Relaxed point defects in Ag3SeO4F (P-43m)

Each is one defect in a periodic cell, named by the atoms that it adds and removes. Nearby atoms may have rearranged, and its site needn't be the most stable one. Unless it was free, the lattice is the bulk crystal's, which may come from another functional.

Pd in place of one Ag atom (Ag23F8O32PdSe8, charge -1), relaxed in r2SCAN:
72
Lattice="10.2016 0 0 0 10.2016 0 0 0 10.2016" pbc="T T T"
Se 4.872 0.108 0.095
Ag 7.263 7.625 0.068
Se 10.08 9.935 0.073
Ag 7.59 2.257 0.315
O 4.08 4.259 0.837
O 9.176 3.966 0.945
O 0.682 6.074 0.874
O 4.057 9.118 0.917
O 8.827 9.189 0.887
O 5.572 1.195 1.132
O 6.279 5.783 1.069
O 1.091 10.157 1.211
F 2.801 2.059 1.566
F 2.776 7.105 2.316
Ag 7.477 0.159 2.493
Pd 1.086 1.649 2.463
Ag 9.941 7.514 2.471
Ag 2.366 4.886 2.604
Ag 5.182 7.531 2.573
F 7.205 2.581 2.77
Ag 4.728 2.941 2.84
Ag 7.947 4.974 2.821
F 7.529 7.523 2.795
Ag 2.769 9.424 2.938
O 9.614 1.079 3.532
O 1.266 3.255 3.489
O 3.906 0.914 4.102
O 6.031 9.41 4.104
O 5.924 4.504 4.244
O 0.668 8.926 4.213
O 9.459 6.013 4.315
O 4.181 6.544 4.63
Se 10.091 0.075 4.828
Ag 8.017 2.881 4.927
Se 5.098 0.208 5.045
Ag 2.708 2.909 5.056
Se 0.502 5.127 5.099
Ag 7.915 7.61 5.174
Se 5.132 5.419 5.378
Ag 2.516 8.014 5.519
O 8.696 9.847 5.592
O 6.008 1.409 5.74
O 0.909 0.882 5.848
O 9.759 4.043 6.024
O 4.346 9.515 6.233
O 6.27 6.215 6.326
O 1.014 6.27 6.32
O 4.211 4.429 6.353
F 2.645 2.424 7.329
Ag 8.001 4.974 7.277
F 7.88 2.588 7.411
Ag 9.742 7.433 7.369
Ag 2.236 10.185 7.631
Ag 0.132 2.318 7.664
Ag 5.156 2.498 7.69
Ag 7.459 0.425 7.787
Ag 5.361 7.955 7.759
Ag 2.587 5.416 7.943
F 2.885 7.901 7.92
F 7.819 8.332 7.895
O 0.746 4.265 9.073
O 0.523 8.975 9.09
O 3.898 0.862 9.181
O 4.588 6.116 9.16
O 6.179 3.894 9.307
O 8.836 5.948 9.293
O 6.111 9.57 9.453
O 9.54 1.169 9.619
Ag 2.679 2.961 9.617
Se 5.293 5.004 10.177
Se 9.936 5.047 10.16
Ag 2.45 7.455 10.159

Pd in place of one Ag atom (Ag23F8O32PdSe8, atomic moments summing to 1 μB), loosely relaxed in r2SCAN:
72
Lattice="10.2016 0 0 0 10.2016 0 0 0 10.2016" pbc="T T T"
Se 5.102 0.004 0.002
Ag 7.544 2.732 0.048
Ag 7.765 7.796 0.034
Se 10.182 0.135 0.124
O 6.046 6.186 0.838
O 6.11 0.942 0.935
O 4.19 4.207 0.89
O 0.924 6.139 0.891
O 1.072 1.044 1.02
O 9.34 4.084 1.01
O 4.139 9.265 0.983
O 9.232 9.425 1.137
Ag 7.536 5.043 2.357
Ag 2.567 5.182 2.407
Pd 0.702 2.608 2.48
F 7.673 2.551 2.542
F 7.63 7.66 2.535
F 2.931 2.536 2.596
Ag 5.266 2.54 2.561
F 2.53 7.646 2.552
Ag 5.099 7.655 2.552
Ag 10.144 7.656 2.552
Ag 7.549 0.064 2.733
Ag 2.56 10.123 2.684
O 9.208 5.886 3.953
O 9.348 1.012 4.088
O 1.047 4.067 4.051
O 4.144 6.035 4.114
O 4.185 0.866 4.222
O 6.117 4.157 4.168
O 0.935 9.165 4.21
O 6.06 9.108 4.269
Ag 7.547 2.35 5.045
Se 10.163 4.969 4.957
Se 5.107 5.096 5.097
Ag 2.515 7.538 5.133
Ag 7.773 7.513 5.074
Se 10.179 10.199 5.102
Ag 2.566 2.417 5.185
Se 5.093 10.086 5.208
O 9.217 3.961 5.88
O 4.14 4.122 6.04
O 0.845 5.962 5.953
O 9.12 9.288 6.014
O 0.939 0.887 6.133
O 6.044 6.072 6.069
O 4.076 9.147 6.141
O 6.047 0.827 6.193
Ag 2.515 5.141 7.536
Ag 7.768 5.074 7.51
Ag 5.095 2.546 7.647
Ag 10.152 2.555 7.641
F 2.207 7.642 7.648
F 7.629 2.547 7.653
F 2.527 2.555 7.65
Ag 5.126 7.641 7.66
Ag 10.044 7.645 7.654
F 7.647 7.654 7.658
Ag 2.521 10.167 7.748
Ag 7.767 0.032 7.789
O 6.046 4.265 9.111
O 0.929 4.22 9.16
O 4.065 6.131 9.174
O 6.039 9.233 9.23
O 4.134 0.981 9.263
O 9.102 6.009 9.297
O 0.862 9.338 9.335
O 9.233 1.142 9.405
Ag 2.566 2.699 10.123
Se 5.089 5.198 10.103
Se 10.173 5.104 10.199
Ag 2.515 7.754 10.177

Pd in place of one Ag atom (Ag23F8O32PdSe8, charge +1), loosely relaxed in r2SCAN:
72
Lattice="10.2016 0 0 0 10.2016 0 0 0 10.2016" pbc="T T T"
Ag 2.426 7.432 0.026
Se 0.241 0.108 0.113
Ag 2.84 2.428 0.157
Se 10.147 5.064 0.41
O 6.13 6.129 0.582
O 6.08 0.683 0.741
O 4.168 8.972 0.715
O 4.299 4.145 0.882
O 9.461 9.328 1.033
O 1.16 1.081 1.104
O 0.839 6.137 1.318
O 9.019 4.282 1.418
F 7.797 2.011 2.012
Ag 5.043 2.177 2.194
F 7.738 7.617 2.318
Ag 2.85 0.123 2.434
Ag 4.992 7.435 2.386
Ag 2.673 5.262 2.476
F 2.522 7.902 2.638
Ag 7.61 9.938 2.586
Ag 7.224 5.422 2.713
Pd 9.295 2.913 2.903
Ag 0.007 7.914 2.865
F 3.206 3.127 3.113
O 0.591 3.868 3.844
O 0.936 9.866 3.988
O 5.984 4.13 4.125
O 5.982 8.99 4.105
O 4.266 0.89 4.17
O 4.126 6.14 4.197
O 9.268 6.122 4.171
O 9.028 1.428 4.28
Se 10.193 5.001 4.971
Ag 2.21 7.789 5.015
Se 10.151 0.424 5.077
Se 5.066 5.137 5.125
Ag 7.725 7.719 5.094
Se 5.104 10.002 5.106
Ag 2.662 2.517 5.25
Ag 7.234 2.745 5.436
O 1.324 5.696 5.655
O 9.248 9.52 5.911
O 6.107 6.067 6.044
O 4.007 9.106 5.989
O 6.122 0.611 6.139
O 0.853 1.339 6.137
O 4.136 4.209 6.137
O 9.286 4.2 6.105
Ag 5.001 2.385 7.443
Ag 2.42 0.049 7.471
Ag 4.872 7.518 7.531
F 8.118 7.495 7.481
F 7.811 2.34 7.606
F 2.318 7.544 7.559
Ag 2.215 5.008 7.739
Ag 7.714 5.109 7.687
Ag 0.108 7.702 7.693
Ag 7.906 10.088 7.841
F 2.563 2.641 7.92
Ag 0.041 2.895 7.902
O 4.18 0.722 9.013
O 6.008 4.082 8.975
O 6.108 8.992 8.993
O 4.01 5.943 9.085
O 9.494 1.046 9.319
O 1.223 9.349 9.366
O 9.254 5.884 9.486
Ag 7.551 2.485 9.93
O 0.941 3.967 9.876
Se 5.121 5.081 9.983
Se 5.123 9.938 9.96
Ag 7.921 7.814 10.07

One interstitial H atom (Ag24F8HO32Se8, charge +1), loosely relaxed in r2SCAN:
73
Lattice="10.2016 0 0 0 10.2016 0 0 0 10.2016" pbc="T T T"
Se 4.978 0.203 0.078
Ag 7.832 2.289 0.062
Se 5.126 4.93 0.052
Se 0.194 10.14 0.058
Ag 2.323 2.783 0.573
O 1.07 6.014 0.71
O 9.327 4.116 0.761
O 5.943 6.158 0.839
O 9.231 9.259 0.869
O 4.049 9.372 0.987
O 6.059 0.983 1.07
O 1.096 0.784 1.173
O 4.309 4.037 1.192
Ag 7.677 5.207 2.276
Ag 10.151 7.544 2.306
F 7.53 7.72 2.377
Ag 10.178 2.567 2.46
F 7.701 2.774 2.529
Ag 2.508 5.119 2.492
F 2.432 7.619 2.506
Ag 4.998 7.657 2.533
Ag 7.686 10.189 2.535
Ag 5.186 2.438 2.848
F 2.6 2.506 2.884
Ag 2.685 10.139 2.865
O 9.145 6.149 4.008
O 9.153 1.049 4.132
O 0.855 4.219 4.067
O 6.067 4.364 4.103
O 0.748 9.212 4.067
O 6.018 9.256 4.106
O 3.989 6.107 4.209
O 4.142 0.98 4.46
Ag 7.478 2.59 4.989
Se 10.082 5.196 5.004
Ag 7.573 7.656 4.978
Ag 2.491 7.81 5.011
Se 10.054 0 5.055
Se 5.063 5.215 5.111
Ag 2.387 2.701 5.249
Se 5.172 10.132 5.251
O 9.095 4.241 5.948
O 0.887 0.909 6.018
O 0.831 6.17 5.963
O 9.064 9.287 6.03
O 4.191 4.14 6.071
O 5.959 6.211 6.099
O 6.249 0.807 6.169
O 4.293 9.075 6.185
Ag 5.686 2.876 7.323
Ag 2.199 9.625 7.279
Ag 0.088 2.667 7.401
Ag 2.404 4.99 7.383
F 3.256 1.68 7.456
Ag 7.524 5.181 7.633
Ag 10.121 7.793 7.612
F 2.599 7.372 7.681
F 7.922 2.5 7.755
F 7.587 7.71 7.845
Ag 7.791 0.011 7.962
Ag 5.07 7.556 8.002
H 3.635 1.485 8.441
O 9.423 5.905 8.916
O 1.127 3.959 9.121
O 5.747 9.598 9.063
O 9.652 1.002 9.214
O 4.053 5.608 9.174
O 6.222 3.991 9.423
O 1.155 9.095 9.389
O 3.984 1.414 9.653
Se 0.124 5.01 9.984
Ag 2.886 7.518 10.191
Ag 7.732 7.558 10.174

One interstitial H atom (Ag24F8HO32Se8, charge -1), loosely relaxed in r2SCAN:
73
Lattice="10.2016 0 0 0 10.2016 0 0 0 10.2016" pbc="T T T"
Ag 7.677 2.879 0.001
Se 5.033 5.115 0.032
Ag 7.646 7.344 0.02
Se 5.611 0.052 0.052
O 1.034 6.176 0.796
O 0.399 0.969 0.946
O 4.083 4.041 0.876
O 6.541 1.045 1.029
O 9.328 4.247 1.035
O 8.794 9.206 0.986
O 5.996 5.985 1.077
O 4.721 9.296 1.071
Ag 2.499 10.165 1.996
F 2.503 2.401 2.417
Ag 2.527 5.115 2.356
Ag 0.005 7.745 2.405
F 2.596 7.72 2.426
Ag 5.075 2.445 2.464
Ag 0.023 2.613 2.623
F 7.703 2.75 2.75
Ag 7.654 5.124 2.729
F 7.657 7.514 2.743
Ag 5.083 7.598 2.68
Ag 7.652 0.013 2.872
O 1.022 9.303 4.034
O 4.079 0.862 4.057
O 1.209 4.127 4.119
O 5.818 4.137 4.13
O 3.899 6.052 4.126
O 9.499 6.051 4.111
O 9.318 1.026 4.244
O 6.021 9.174 4.293
Se 5.03 0.018 5.13
Ag 2.512 2.352 5.106
Ag 7.646 2.72 5.117
Se 0.24 5.082 5.079
Se 4.858 5.093 5.092
Ag 7.641 7.396 5.124
Ag 2.568 7.813 5.109
Se 0.066 10.158 5.098
O 9.267 9.126 5.941
O 5.99 1.068 5.998
O 3.895 4.12 6.041
O 9.497 4.11 6.04
O 1.188 6.045 6.05
O 5.778 6.066 6.079
O 1.026 0.789 6.175
O 4.062 9.366 6.187
Ag 7.636 10.198 7.345
Ag 7.65 5.122 7.411
F 7.649 2.747 7.498
F 7.591 7.506 7.516
Ag 10.195 7.537 7.537
Ag 5.075 2.686 7.599
Ag 0.006 2.418 7.736
F 2.587 2.421 7.714
F 2.514 7.695 7.711
Ag 2.578 5.105 7.812
Ag 5.075 7.792 7.807
Ag 2.607 10.168 8.164
O 9.272 5.945 9.134
O 8.794 0.99 9.184
O 6.02 4.282 9.182
O 0.37 9.186 9.18
O 4.72 1.057 9.279
O 1.028 4.038 9.308
O 6.477 9.239 9.251
O 4.064 6.172 9.382
H 2.554 10.122 10.126
Ag 2.507 2.003 10.164
Se 0.072 5.101 10.164
Ag 2.611 8.163 10.169
Se 9.691 10.182 10.17

One interstitial H atom (Ag24F8HO32Se8, atomic moments summing to 0.8 μB), loosely relaxed in r2SCAN:
73
Lattice="10.2016 0 0 0 10.2016 0 0 0 10.2016" pbc="T T T"
Se 5.567 0.047 0.046
Se 5.035 5.12 0.029
Ag 7.65 7.357 0.013
O 1.032 6.174 0.802
O 0.473 0.965 0.935
O 4.085 4.053 0.884
O 6.498 1.033 1.017
O 9.322 4.239 1.027
O 8.837 9.215 0.977
O 5.998 5.995 1.071
O 4.648 9.292 1.054
Ag 2.501 10.177 2.035
F 2.611 7.8 2.346
F 2.492 2.344 2.354
Ag 2.526 5.128 2.358
Ag 10.193 7.717 2.431
Ag 5.088 2.466 2.487
Ag 10.193 2.618 2.621
F 7.688 2.737 2.739
Ag 7.65 5.122 2.734
F 7.67 7.526 2.733
Ag 5.12 7.596 2.681
Ag 7.649 0.005 2.86
O 1.024 9.295 4.036
O 4.075 0.868 4.065
O 1.223 4.127 4.115
O 5.804 4.14 4.136
O 9.509 6.048 4.114
O 3.888 6.062 4.126
O 9.319 1.018 4.233
O 6.015 9.174 4.292
Se 5.027 0.016 5.134
Ag 2.512 2.356 5.114
Ag 7.643 2.717 5.117
Se 0.257 5.085 5.081
Se 4.839 5.094 5.095
Ag 7.645 7.39 5.123
Ag 2.568 7.813 5.115
Se 0.067 10.159 5.095
O 9.271 9.126 5.942
O 5.986 1.06 6.01
O 9.508 4.112 6.035
O 3.883 4.119 6.053
O 1.2 6.053 6.057
O 5.773 6.062 6.074
O 1.028 0.794 6.17
O 4.057 9.36 6.188
Ag 7.657 5.122 7.402
Ag 7.637 10.186 7.353
F 7.661 2.737 7.508
F 7.581 7.52 7.526
Ag 10.155 7.534 7.533
Ag 5.111 2.684 7.598
Ag 10.196 2.441 7.707
F 2.603 2.344 7.796
Ag 2.579 5.109 7.815
F 2.498 7.785 7.808
Ag 5.098 7.756 7.771
Ag 2.596 10.172 8.146
O 9.275 5.95 9.136
O 8.832 0.98 9.188
O 6.018 4.28 9.182
O 0.439 9.193 9.185
O 4.644 1.038 9.28
O 1.026 4.044 9.298
O 6.443 9.241 9.254
O 4.063 6.176 9.376
H 2.554 10.094 10.11
Ag 2.515 2.045 10.177
Ag 7.674 2.862 10.191
Se 0.071 5.099 10.166
Ag 2.601 8.137 10.18
Se 9.74 10.185 10.167
